Relaxed structures: P41212 Ti5Si4(001) on Fm-3m TaC(100)

2 cells of Ti5Si4(001) on 9 of TaC(100), with [1-10] along [011]; the film is strained by +0.1% and +0.1% in the plane and +0.1% along its normal. The learned potential PET-MAD placed the film on the substrate, for up to three pairs of terminations. DFT then relaxed up to 6 Å on each side of the interface, with the rest of the substrate held and the rest of the film rigid, and the same atoms of each slab alone.

The interface (54 C, 32 Si, 54 Ta and 40 Ti atoms), relaxed in r2SCAN+rVV10:
180
Lattice="9.4512 0 0 0 9.4512 0 0 0 38.4" pbc="T T F"
C 0.004 0.003 7.027
C 3.154 0.003 7.027
C 6.304 0.003 7.027
C 0.004 3.153 7.027
C 3.154 3.153 7.027
C 6.304 3.153 7.027
C 0.004 6.303 7.027
C 3.154 6.303 7.027
C 6.304 6.303 7.027
Ta 1.579 1.579 7.249
Ta 4.73 1.579 7.249
Ta 7.88 1.579 7.249
Ta 1.579 4.73 7.249
Ta 4.73 4.73 7.249
Ta 7.88 4.73 7.249
Ta 1.579 7.88 7.249
Ta 4.73 7.88 7.249
Ta 7.88 7.88 7.249
C 1.576 1.576 9.307
C 4.726 1.576 9.307
C 7.877 1.576 9.307
C 1.576 4.726 9.307
C 4.726 4.726 9.307
C 7.877 4.726 9.307
C 1.576 7.876 9.307
C 4.726 7.876 9.307
C 7.877 7.876 9.307
Ta 0 0 9.386
Ta 3.151 0 9.386
Ta 6.301 0 9.386
Ta 0 3.15 9.386
Ta 3.151 3.15 9.386
Ta 6.301 3.15 9.386
Ta 0 6.301 9.386
Ta 3.151 6.301 9.386
Ta 6.301 6.301 9.386
C 0 0 11.558
C 3.15 0 11.558
C 6.301 0 11.558
Ta 1.575 1.575 11.558
Ta 4.726 1.575 11.558
Ta 7.876 1.575 11.558
C 0 3.15 11.558
C 3.15 3.15 11.558
C 6.301 3.15 11.558
Ta 1.575 4.726 11.558
Ta 4.726 4.726 11.558
Ta 7.876 4.726 11.558
C 0 6.301 11.558
C 3.15 6.301 11.558
C 6.301 6.301 11.558
Ta 1.575 7.876 11.558
Ta 4.726 7.876 11.558
Ta 7.876 7.876 11.558
C 1.565 1.574 13.732
C 1.58 4.736 13.743
Ta 3.159 0.004 13.807
C 4.738 1.572 13.752
C 7.874 1.568 13.757
Ta 3.148 3.133 13.775
Ta -0.001 3.161 13.774
Ta 6.298 3.155 13.789
C 4.719 4.731 13.761
C 7.87 4.722 13.768
Ta 3.143 6.305 13.799
Ta 6.308 6.306 13.819
Ta 9.432 6.311 13.796
C 1.58 7.872 13.776
C 4.721 7.871 13.799
C 7.875 7.886 13.784
Ta 0.016 9.439 13.795
Ta 6.299 9.441 13.816
Ta 1.581 1.553 15.918
Ta 4.667 1.565 15.944
C 3.151 3.183 15.918
Ta 1.541 4.71 15.941
C 6.304 0.009 16.036
Ta 7.919 1.589 15.97
C 6.297 3.131 15.961
C 9.439 3.156 15.986
Ta 4.762 4.743 15.973
Ta 7.856 4.762 16.014
C 0.02 6.311 16.022
C 3.143 6.301 16.027
C 6.284 6.309 16.041
Ta 1.582 7.901 16.04
C 3.156 9.423 16.032
C 9.435 9.434 16.01
Ta 7.862 7.83 16.054
Ta 4.735 7.872 16.066
Ta 3.114 3.093 17.995
Ta 6.232 0.019 18.149
C 7.872 1.533 18.125
Ta 6.223 3.115 18.051
Ta 0.049 3.15 18.136
C 1.565 4.759 18.102
Ta 0.096 0.052 18.155
Ta 3.157 0.087 18.162
C 1.579 1.588 18.206
Ta 3.239 6.266 18.182
Ta 6.261 6.26 18.182
Ta 9.411 6.314 18.166
C 4.701 4.67 18.295
C 7.854 4.713 18.276
C 1.604 7.865 18.279
C 7.879 7.904 18.329
C 4.714 1.607 18.363
C 4.737 7.882 18.491
Si 7.971 1.789 19.942
Si 1.84 4.581 19.921
Ti 7.432 4.277 20.308
Ti 1.672 7.927 20.335
Ti 8.098 7.908 20.386
Ti 4.07 3.285 20.51
Ti 4.875 8.011 20.706
Si 0.218 0.395 21.163
Si 5.256 5.395 21.232
Ti 0.376 3.117 21.27
Si 0.268 5.991 21.254
Si 4.966 1.097 21.611
Ti 2.574 0.931 21.937
Ti 2.79 5.646 21.968
Ti 7.32 1.036 22.165
Ti 7.498 5.844 22.314
Si 3.074 8.011 22.633
Si 6.835 8.125 22.728
Si 2.403 3.265 22.761
Si 7.846 3.373 22.8
Ti 5.097 3.325 23.119
Ti 0.264 7.965 23.126
Ti 0.298 1.656 23.56
Ti 5.025 6.431 23.577
Ti 0.417 4.701 24.023
Ti 4.959 9.429 24.021
Si 2.165 0.007 24.322
Si 6.877 4.756 24.45
Si 7.841 0.018 24.505
Si 3.159 4.734 24.473
Ti 2.708 7.093 25.046
Ti 2.679 2.341 25.129
Ti 7.437 2.367 25.102
Ti 7.396 7.096 25.101
Si 5.035 1.949 25.689
Si 0.309 6.674 25.689
Si 0.299 2.859 25.864
Si 5.025 7.584 25.864
Ti 0.33 0.035 26.242
Ti 5.055 4.76 26.242
Ti 3.398 0.022 26.622
Ti 8.123 4.748 26.622
Ti 6.477 0.028 27.023
Ti 1.751 4.754 27.023
Si 6.493 2.822 27.388
Si 1.768 7.548 27.388
Si 1.762 1.972 27.548
Si 6.487 6.697 27.548
Ti 4.127 2.336 28.119
Ti 8.852 7.062 28.119
Ti 8.804 2.367 28.186
Ti 4.078 7.093 28.186
Si 8.407 0.003 28.762
Si 3.681 4.729 28.762
Si 4.62 0.015 28.905
Si 9.346 4.741 28.905
Ti 6.499 4.696 29.142
Ti 1.774 9.421 29.142
Ti 6.509 1.616 29.7
Ti 1.783 6.342 29.7
Ti 1.805 3.257 29.97
Ti 6.53 7.983 29.97
Si 4.644 3.335 30.502
Si 9.37 8.06 30.502
Si 8.331 3.35 30.593
Si 3.605 8.075 30.593
Ti 8.85 0.994 31.099
Ti 4.125 5.719 31.099
Ti 4.17 1.019 31.175
Ti 8.896 5.745 31.175
Si 1.781 1.156 31.48
Si 6.506 5.882 31.48

The strained slab of P41212 Ti5Si4(001) alone (32 Si and 40 Ti atoms), relaxed in r2SCAN+rVV10:
72
Lattice="9.4512 0 0 0 9.4512 0 0 0 25.6" pbc="T T F"
Si 6.511 0.643 6.952
Si 1.785 5.369 6.952
Ti 6.521 3.188 7.66
Ti 3.486 3.326 7.704
Ti 1.795 7.914 7.66
Ti 8.211 8.051 7.704
Si 0.356 0.478 8.339
Si 5.082 5.204 8.339
Ti 0.53 3.408 8.396
Ti 5.256 8.133 8.396
Si 5.013 1.339 8.646
Si 0.288 6.064 8.647
Ti 2.653 0.973 9.227
Ti 7.379 5.699 9.227
Ti 7.474 0.946 9.326
Ti 2.748 5.671 9.325
Si 7.884 3.314 9.853
Si 3.158 8.04 9.853
Si 2.385 3.287 10.022
Si 7.111 8.013 10.022
Ti 5.122 3.292 10.368
Ti 0.396 8.018 10.368
Ti 0.385 1.683 10.738
Ti 5.11 6.409 10.738
Ti 5.11 0.002 11.164
Ti 0.384 4.728 11.165
Si 2.268 0.036 11.552
Si 6.993 4.761 11.552
Si 7.937 0.019 11.735
Si 3.211 4.745 11.735
Ti 2.778 2.348 12.332
Ti 7.528 2.382 12.256
Ti 2.803 7.107 12.256
Ti 7.504 7.074 12.332
Si 5.135 1.955 12.873
Si 0.409 6.681 12.873
Si 0.399 2.865 13.047
Si 5.124 7.591 13.047
Ti 0.429 0.041 13.425
Ti 5.155 4.767 13.425
Ti 3.497 0.029 13.806
Ti 8.223 4.754 13.806
Ti 6.576 0.034 14.206
Ti 1.85 4.76 14.206
Si 6.592 2.829 14.571
Si 1.867 7.554 14.571
Si 1.861 1.978 14.732
Si 6.587 6.704 14.732
Ti 4.226 2.342 15.303
Ti 8.952 7.068 15.303
Ti 8.903 2.373 15.369
Ti 4.178 7.099 15.369
Si 8.506 0.01 15.945
Si 3.78 4.735 15.945
Si 4.72 0.022 16.088
Si 9.445 4.747 16.088
Ti 6.599 4.702 16.325
Ti 1.873 9.428 16.325
Ti 6.608 1.623 16.883
Ti 1.883 6.348 16.883
Ti 1.904 3.263 17.153
Ti 6.63 7.989 17.153
Si 4.743 3.341 17.686
Si 0.018 8.067 17.686
Si 8.43 3.356 17.777
Si 3.704 8.082 17.777
Ti 8.95 1 18.282
Ti 4.224 5.726 18.282
Ti 4.27 1.025 18.358
Ti 8.995 5.751 18.358
Si 1.88 1.162 18.663
Si 6.606 5.888 18.663

The interface (54 C, 32 Si, 54 Ta and 40 Ti atoms), relaxed in r2SCAN+rVV10:
180
Lattice="9.4512 0 0 0 9.4512 0 0 0 38.4" pbc="T T F"
C 0.004 0.003 7.035
C 3.154 0.003 7.035
C 6.304 0.003 7.035
C 0.004 3.153 7.035
C 3.154 3.153 7.035
C 6.304 3.153 7.035
C 0.004 6.303 7.035
C 3.154 6.303 7.035
C 6.304 6.303 7.035
Ta 1.579 1.579 7.257
Ta 4.73 1.579 7.257
Ta 7.88 1.579 7.257
Ta 1.579 4.73 7.257
Ta 4.73 4.73 7.257
Ta 7.88 4.73 7.257
Ta 1.579 7.88 7.257
Ta 4.73 7.88 7.257
Ta 7.88 7.88 7.257
C 1.576 1.576 9.316
C 4.726 1.576 9.316
C 7.877 1.576 9.316
C 1.576 4.726 9.316
C 4.726 4.726 9.316
C 7.877 4.726 9.316
C 1.576 7.876 9.316
C 4.726 7.876 9.316
C 7.877 7.876 9.316
Ta 0 0 9.394
Ta 3.151 0 9.394
Ta 6.301 0 9.394
Ta 0 3.15 9.394
Ta 3.151 3.15 9.394
Ta 6.301 3.15 9.394
Ta 0 6.301 9.394
Ta 3.151 6.301 9.394
Ta 6.301 6.301 9.394
C 0 0 11.566
C 3.15 0 11.566
C 6.301 0 11.566
Ta 1.575 1.575 11.566
Ta 4.726 1.575 11.566
Ta 7.876 1.575 11.566
C 0 3.15 11.566
C 3.15 3.15 11.566
C 6.301 3.15 11.566
Ta 1.575 4.726 11.566
Ta 4.726 4.726 11.566
Ta 7.876 4.726 11.566
C 0 6.301 11.566
C 3.15 6.301 11.566
C 6.301 6.301 11.566
Ta 1.575 7.876 11.566
Ta 4.726 7.876 11.566
Ta 7.876 7.876 11.566
Ta 3.163 0.004 13.809
Ta 9.425 0.001 13.822
C 1.569 1.553 13.778
C 4.718 1.582 13.763
C 7.88 1.578 13.776
Ta 6.303 3.122 13.8
Ta 0.029 3.158 13.801
Ta 3.125 3.153 13.816
C 1.577 4.736 13.782
C 4.739 4.725 13.769
C 7.861 4.72 13.757
Ta 0.002 6.301 13.832
Ta 3.135 6.296 13.816
Ta 6.307 6.34 13.797
C 1.572 7.89 13.811
C 4.716 7.871 13.766
C 7.891 7.873 13.792
Ta 6.304 9.433 13.796
Ta 1.57 4.736 15.92
Ta 7.939 4.732 15.947
C 6.299 6.281 15.922
C 6.301 0.001 15.996
Ta 4.715 1.543 15.956
Ta 1.576 1.607 16.042
Ta 7.857 1.556 16.007
C 3.152 3.136 16.001
C 9.439 3.122 15.957
C 6.295 3.164 15.982
Ta 4.673 4.73 15.966
C 3.16 6.319 16.007
Ta 4.724 7.907 15.999
Ta 7.873 7.883 16.019
C 0.004 6.32 16.08
Ta 1.581 7.822 16.098
C 0.021 9.444 16.098
C 3.115 9.447 16.07
Ta 6.373 6.145 18.01
Ta 6.271 0.079 18.149
Ta 3.222 3.171 18.122
Ta 6.236 3.163 18.069
Ta 9.355 3.212 18.068
Ta 3.284 6.289 18.132
C 1.565 1.6 18.217
Ta 9.43 6.273 18.25
C 4.763 7.854 18.181
Ta 3.146 0.048 18.274
C 4.699 1.607 18.291
C 7.858 1.635 18.25
C 4.761 4.703 18.33
C 7.862 4.705 18.255
Ta 9.427 9.43 18.3
C 1.617 7.817 18.446
C 7.839 7.843 18.415
C 1.285 4.529 19.222
Ti 5.57 7.502 20.038
Ti 1.375 2.337 20.11
Ti 7.748 2.074 20.336
Ti 2.348 7.382 20.491
Si 2.623 4.547 20.567
Si 7.437 5.507 20.586
Si 7.561 8.935 20.558
Ti 5.017 4.946 20.846
Si 2.707 0.43 21.1
Ti 0.268 4.87 21.261
Ti 5.138 0.28 21.35
Ti 0.279 0.231 21.551
Si 5.597 2.662 21.952
Si 0.484 7.209 22.081
Si 9.338 2.566 22.215
Si 4.455 7.253 22.197
Ti 2.657 2.582 22.568
Ti 7.273 7.314 22.581
Ti 7.367 0.91 22.933
Ti 2.569 5.647 22.903
Ti 7.396 3.98 23.338
Ti 2.577 8.648 23.417
Si 4.566 4.105 23.576
Si 9.204 8.726 23.783
Si 5.406 8.781 23.842
Si 0.703 4.019 23.864
Ti 5.038 1.723 24.37
Ti 0.28 1.62 24.52
Ti 0.29 6.35 24.453
Ti 4.983 6.393 24.522
Si 2.647 1.225 25.023
Si 7.339 5.953 25.017
Si 7.352 2.14 25.193
Si 2.611 6.818 25.211
Ti 2.639 4.046 25.585
Ti 7.365 8.772 25.585
Ti 5.702 4.025 25.975
Ti 0.977 8.75 25.975
Ti 8.794 4.051 26.362
Ti 4.069 8.777 26.362
Si 4.071 2.123 26.724
Si 8.797 6.848 26.724
Si 8.791 1.242 26.92
Si 4.065 5.967 26.92
Ti 1.699 1.611 27.445
Ti 6.425 6.337 27.445
Ti 6.387 1.636 27.495
Ti 1.662 6.362 27.495
Si 1.264 4.011 28.094
Si 5.989 8.736 28.094
Si 6.94 4.026 28.227
Si 2.214 8.752 28.227
Ti 4.086 3.955 28.553
Ti 8.812 8.681 28.553
Ti 4.086 0.943 28.991
Ti 8.812 5.669 28.991
Ti 8.819 2.588 29.512
Ti 4.093 7.314 29.512
Si 2.106 2.552 29.786
Si 6.832 7.278 29.786
Si 6.06 2.557 29.85
Si 1.334 7.282 29.85
Ti 6.413 0.201 30.505
Ti 1.687 4.927 30.505
Ti 1.759 0.227 30.565
Ti 6.485 4.953 30.565
Si 8.804 0.423 31.019
Si 4.079 5.149 31.019
Ti 4.069 2.591 31.316
Ti 8.795 7.317 31.316
Si 8.818 4.713 31.409
Si 4.093 9.438 31.409

The strained slab of P41212 Ti5Si4(001) alone (32 Si and 40 Ti atoms), relaxed in r2SCAN+rVV10:
72
Lattice="9.4512 0 0 0 9.4512 0 0 0 25.6" pbc="T T F"
Ti 1.194 2.496 7.097
Ti 5.92 7.222 7.097
Si 2.602 4.577 7.53
Si 7.327 9.303 7.53
Ti 7.526 2.531 7.697
Ti 2.801 7.256 7.696
Si 2.635 0.438 7.844
Si 7.361 5.164 7.843
Ti 0.213 0.189 8.415
Ti 4.939 4.915 8.415
Ti 5.001 0.165 8.53
Ti 0.275 4.891 8.53
Si 5.474 2.529 9.147
Si 0.748 7.255 9.147
Si 9.414 2.501 9.278
Si 4.688 7.226 9.278
Ti 2.657 2.528 9.508
Ti 7.383 7.254 9.508
Ti 7.402 0.892 10
Ti 2.676 5.618 10
Ti 7.427 3.917 10.433
Ti 2.702 8.643 10.433
Si 4.561 3.984 10.78
Si 9.287 8.71 10.78
Si 0.771 3.965 10.96
Si 5.497 8.69 10.96
Ti 5.093 1.602 11.5
Ti 0.367 6.328 11.5
Ti 0.338 1.569 11.595
Ti 5.064 6.294 11.595
Si 2.698 1.169 12.105
Si 7.424 5.894 12.105
Si 7.419 2.07 12.283
Si 2.693 6.796 12.283
Ti 2.708 3.993 12.668
Ti 7.434 8.718 12.668
Ti 5.771 3.972 13.058
Ti 1.045 8.697 13.058
Ti 8.863 3.998 13.445
Ti 4.137 8.724 13.445
Si 4.139 2.07 13.807
Si 8.865 6.795 13.807
Si 8.859 1.188 14.003
Si 4.133 5.914 14.003
Ti 1.768 1.558 14.528
Ti 6.493 6.284 14.528
Ti 6.456 1.583 14.578
Ti 1.73 6.308 14.578
Si 1.332 3.958 15.177
Si 6.058 8.683 15.177
Si 7.008 3.973 15.31
Si 2.282 8.698 15.31
Ti 4.154 3.902 15.636
Ti 8.88 8.627 15.636
Ti 4.154 0.89 16.074
Ti 8.88 5.616 16.074
Ti 8.887 2.535 16.595
Ti 4.162 7.261 16.595
Si 2.175 2.499 16.869
Si 6.128 2.503 16.933
Si 1.403 7.229 16.933
Si 6.9 7.225 16.869
Ti 6.481 0.148 17.588
Ti 1.828 0.174 17.648
Ti 1.756 4.874 17.588
Ti 6.553 4.899 17.648
Si 8.873 0.37 18.102
Si 4.147 5.096 18.102
Ti 4.138 2.538 18.399
Ti 8.863 7.264 18.399
Si 8.887 4.659 18.491
Si 4.161 9.385 18.491

The interface (54 C, 32 Si, 54 Ta and 40 Ti atoms), relaxed in r2SCAN+rVV10:
180
Lattice="9.4512 0 0 0 9.4512 0 0 0 38.4" pbc="T T F"
C 0.004 0.003 7.002
C 3.154 0.003 7.002
C 6.304 0.003 7.002
C 0.004 3.153 7.002
C 3.154 3.153 7.002
C 6.304 3.153 7.002
C 0.004 6.303 7.002
C 3.154 6.303 7.002
C 6.304 6.303 7.002
Ta 1.579 1.579 7.224
Ta 4.73 1.579 7.224
Ta 7.88 1.579 7.224
Ta 1.579 4.73 7.224
Ta 4.73 4.73 7.224
Ta 7.88 4.73 7.224
Ta 1.579 7.88 7.224
Ta 4.73 7.88 7.224
Ta 7.88 7.88 7.224
C 1.576 1.576 9.282
C 4.726 1.576 9.282
C 7.877 1.576 9.282
C 1.576 4.726 9.282
C 4.726 4.726 9.282
C 7.877 4.726 9.282
C 1.576 7.876 9.282
C 4.726 7.876 9.282
C 7.877 7.876 9.282
Ta 0 0 9.361
Ta 3.151 0 9.361
Ta 6.301 0 9.361
Ta 0 3.15 9.361
Ta 3.151 3.15 9.361
Ta 6.301 3.15 9.361
Ta 0 6.301 9.361
Ta 3.151 6.301 9.361
Ta 6.301 6.301 9.361
C 0 0 11.533
C 3.15 0 11.533
C 6.301 0 11.533
Ta 1.575 1.575 11.533
Ta 4.726 1.575 11.533
Ta 7.876 1.575 11.533
C 0 3.15 11.533
C 3.15 3.15 11.533
C 6.301 3.15 11.533
Ta 1.575 4.726 11.533
Ta 4.726 4.726 11.533
Ta 7.876 4.726 11.533
C 0 6.301 11.533
C 3.15 6.301 11.533
C 6.301 6.301 11.533
Ta 1.575 7.876 11.533
Ta 4.726 7.876 11.533
Ta 7.876 7.876 11.533
C 1.568 1.573 13.734
C 1.577 4.729 13.726
C 4.73 4.735 13.746
C 7.875 4.724 13.739
C 1.58 7.882 13.733
C 4.718 7.871 13.745
C 7.873 7.877 13.736
Ta 3.143 0.004 13.771
Ta 6.306 0 13.795
C 4.728 1.569 13.76
C 7.884 1.578 13.751
Ta 0.006 3.149 13.764
Ta 6.298 3.147 13.789
Ta 3.16 3.154 13.766
Ta 0 6.312 13.77
Ta 3.142 6.298 13.772
Ta 6.308 6.307 13.773
Ta 9.44 9.437 13.77
Ta 4.732 1.587 15.916
C 9.45 3.127 15.901
C 3.136 3.159 15.927
Ta 1.566 4.727 15.926
Ta 1.536 7.882 15.935
C 0 0.022 16.009
Ta 1.634 1.575 15.978
Ta 7.832 1.556 15.966
C 6.327 3.159 16.015
Ta 4.73 4.663 15.964
Ta 7.891 4.741 15.969
C 3.171 6.302 15.957
C 6.282 6.299 15.958
C 9.448 6.296 15.959
Ta 4.722 7.925 15.97
Ta 7.884 7.876 15.979
C 3.142 9.442 16.021
C 6.297 9.436 16.007
Ta 0.018 3.175 17.979
Ta 3.229 3.2 18.044
Ta 6.276 6.212 18.046
Ta 6.254 0.015 18.105
Ta 0.061 6.331 18.107
Ta 3.08 6.276 18.055
C 4.716 7.846 18.138
Ta 9.434 0.009 18.165
C 1.596 1.612 18.218
Ta 6.324 3.147 18.166
C 7.828 7.866 18.229
Ta 3.084 9.417 18.16
C 7.873 1.567 18.314
C 1.581 4.684 18.316
C 4.727 4.749 18.318
C 7.906 4.687 18.311
C 1.568 7.888 18.289
C 4.741 1.508 18.835
Si 4.465 7.516 20.005
Si 8.484 1.903 20.186
Ti 1.745 2.511 20.184
Ti 7.485 7.492 20.227
Si 4.612 2.645 20.433
Ti 8.716 4.495 20.431
Ti 4.479 5.067 20.611
Si 0.389 6.733 20.905
Ti 4.619 0.323 21.032
Ti 0.113 9.228 21.221
Si 1.918 4.785 21.527
Si 7.003 0.062 21.569
Si 6.785 5.464 21.726
Si 2.257 0.712 21.854
Ti 6.776 2.727 22.124
Ti 2.339 7.509 22.263
Ti 0.479 2.659 22.473
Ti 5.266 7.448 22.456
Ti 3.514 2.74 22.929
Ti 8.215 7.399 23.055
Si 3.609 5.49 23.185
Si 8.401 0.79 23.324
Si 8.313 4.566 23.345
Si 3.689 9.389 23.507
Ti 6.027 0.317 23.981
Ti 1.217 5.008 24.02
Ti 1.266 0.299 24.146
Ti 5.939 5.057 24.074
Si 5.52 2.691 24.6
Si 0.82 7.4 24.62
Si 1.687 2.697 24.786
Si 6.378 7.428 24.802
Ti 8.328 2.685 25.137
Ti 3.595 7.381 25.124
Ti 3.597 4.341 25.565
Ti 8.323 9.066 25.565
Ti 3.623 1.248 25.949
Ti 8.349 5.974 25.949
Si 6.425 1.244 26.327
Si 1.699 5.97 26.327
Si 0.809 1.255 26.506
Si 5.534 5.98 26.506
Ti 5.907 3.62 27.012
Ti 1.182 8.346 27.012
Ti 1.222 3.652 27.101
Ti 5.947 8.377 27.101
Si 8.314 4.035 27.651
Si 3.588 8.761 27.651
Si 3.605 3.108 27.827
Si 8.331 7.833 27.827
Ti 8.285 1.217 28.175
Ti 3.559 5.942 28.175
Ti 5.229 1.219 28.605
Ti 0.504 5.944 28.605
Ti 2.16 1.202 29.07
Ti 6.885 5.928 29.07
Si 6.841 3.202 29.324
Si 2.116 7.928 29.324
Si 2.14 4.027 29.463
Si 6.865 8.753 29.463
Ti 9.227 3.555 30.078
Ti 4.501 8.28 30.078
Ti 4.53 3.503 30.177
Ti 9.255 8.228 30.177
Si 0.074 1.173 30.728
Si 4.799 5.898 30.728
Ti 6.891 1.342 30.933
Ti 2.165 6.068 30.933
Si 4.185 1.141 31.046
Si 8.911 5.867 31.046
Ti 6.84 4.436 31.505
Ti 2.114 9.161 31.505

The strained slab of P41212 Ti5Si4(001) alone (32 Si and 40 Ti atoms), relaxed in r2SCAN+rVV10:
72
Lattice="9.4512 0 0 0 9.4512 0 0 0 25.6" pbc="T T F"
Si 8.988 2.693 7.037
Si 4.262 7.419 7.037
Ti 2.147 2.666 7.189
Ti 6.872 7.391 7.189
Si 4.709 2.677 7.477
Si 9.435 7.402 7.477
Ti 9.269 0.375 7.925
Ti 4.544 5.101 7.925
Ti 4.507 0.27 7.991
Ti 9.232 4.995 7.991
Si 2.149 4.68 8.633
Si 6.875 9.405 8.633
Si 2.14 0.69 8.726
Si 6.866 5.416 8.726
Ti 6.902 2.704 8.975
Ti 2.177 7.43 8.975
Ti 0.537 2.7 9.499
Ti 5.263 7.425 9.499
Ti 3.517 2.689 9.972
Ti 8.243 7.415 9.972
Si 8.334 0.824 10.271
Si 3.608 5.549 10.271
Si 8.314 4.598 10.415
Si 3.588 9.323 10.415
Ti 5.943 0.284 11.008
Ti 1.217 5.01 11.009
Ti 1.191 0.316 11.075
Ti 5.916 5.042 11.075
Si 5.537 2.679 11.576
Si 0.811 7.404 11.576
Si 1.685 2.688 11.785
Si 6.41 7.413 11.785
Ti 8.336 2.679 12.142
Ti 3.611 7.405 12.142
Ti 3.597 4.339 12.55
Ti 8.322 9.065 12.55
Ti 3.623 1.246 12.934
Ti 8.348 5.972 12.934
Si 6.424 1.243 13.312
Si 1.699 5.968 13.312
Si 0.808 1.253 13.491
Si 5.534 5.979 13.491
Ti 5.907 3.618 13.997
Ti 1.181 8.344 13.997
Ti 1.221 3.65 14.086
Ti 5.947 8.376 14.086
Si 8.313 4.034 14.636
Si 3.588 8.759 14.636
Si 3.605 3.106 14.812
Si 8.33 7.832 14.812
Ti 8.284 1.215 15.16
Ti 3.559 5.941 15.16
Ti 5.229 1.217 15.589
Ti 0.503 5.943 15.589
Ti 2.159 1.2 16.055
Ti 6.885 5.926 16.055
Si 6.841 3.2 16.309
Si 2.115 7.926 16.309
Si 2.139 4.026 16.448
Si 6.865 8.751 16.448
Ti 9.226 3.553 17.063
Ti 4.501 8.279 17.063
Ti 4.529 3.501 17.162
Ti 9.255 8.227 17.162
Si 0.073 1.171 17.713
Si 4.799 5.897 17.713
Ti 6.89 1.341 17.918
Ti 2.164 6.066 17.918
Si 4.184 1.14 18.03
Si 8.91 5.865 18.03
Ti 6.839 4.434 18.49
Ti 2.114 9.159 18.49
